Relaxed point defects in AlMoP3O12 (R-3)

Each is one defect in a periodic cell, named by the atoms that it adds and removes. Nearby atoms may have rearranged, and its site needn't be the most stable one. Unless it was free, the lattice is the bulk crystal's, which may come from another functional.

One interstitial Ag atom (AgAl4Mo4O48P12, net moment 1 μB), relaxed in r2SCAN with the lattice free:
69
Lattice="4.2127 7.2927 -0.023 4.213 -7.2929 0.0255 -0.0037 -19.3997 -14.3807" pbc="T T T"
Ag 8.396 -19.362 -14.372
O 5.178 -18.232 -13.877
Mo 4.186 -21.796 -13.787
O 2.682 -17.104 -13.756
O 4.862 -15.553 -13.814
O 4.894 -20.409 -12.761
O 0.835 -15.816 -12.759
O 6.854 -14.637 -12.697
P 5.435 -18.94 -12.524
P 1.812 -17.004 -12.47
P 5.329 -14.86 -12.488
O 1.009 -18.278 -12.379
O 4.613 -13.532 -12.426
O 6.929 -19.024 -12.343
O 4.633 -18.384 -11.395
O 2.624 -16.617 -11.279
O 5.17 -15.77 -11.318
Al 4.195 -12.101 -11.247
Al 4.17 -16.95 -10.253
O 3.147 -13.245 -10.203
O 5.717 -12.476 -10.232
O 3.78 -10.634 -10.171
O 7.368 -10.804 -9.189
O 1.47 -10.029 -9.226
O 3.737 -15.506 -9.125
P 6.554 -12.04 -9.073
P 2.944 -10.084 -9.062
P 3.054 -14.188 -9.049
O 1.506 -14.417 -8.811
O 7.516 -13.257 -8.768
O 3.497 -8.625 -8.801
O 5.689 -11.954 -7.772
Mo 4.193 -7.238 -7.766
O 3.499 -13.477 -7.726
O 3.276 -10.818 -7.719
Mo 4.177 -12.086 -6.599
O 5.094 -8.507 -6.646
O 2.682 -7.37 -6.593
O 4.872 -5.847 -6.639
O 4.873 -10.699 -5.564
O 0.854 -6.067 -5.597
O 6.864 -4.907 -5.555
P 5.426 -9.241 -5.303
P 1.817 -7.285 -5.292
P 5.316 -5.137 -5.317
O 1.002 -8.521 -5.177
O 4.633 -3.819 -5.24
O 6.9 -9.295 -5.14
O 4.591 -8.69 -4.194
O 5.224 -6.08 -4.163
O 2.653 -6.849 -4.133
Al 4.2 -2.375 -4.113
Al 4.175 -7.223 -3.118
O 5.747 -2.707 -3.086
O 3.2 -3.555 -3.048
O 3.737 -0.941 -2.97
O 7.362 -1.046 -1.987
O 1.442 -0.3 -2.022
O 3.757 -5.793 -1.94
P 3.041 -4.464 -1.878
P 6.558 -2.321 -1.895
P 2.935 -0.385 -1.841
O 1.516 -4.688 -1.668
O 7.535 -3.509 -1.606
O 3.477 1.084 -1.605
O 3.508 -3.771 -0.551
O 5.688 -2.22 -0.61
Mo 4.184 2.471 -0.578
O 3.193 -1.093 -0.488
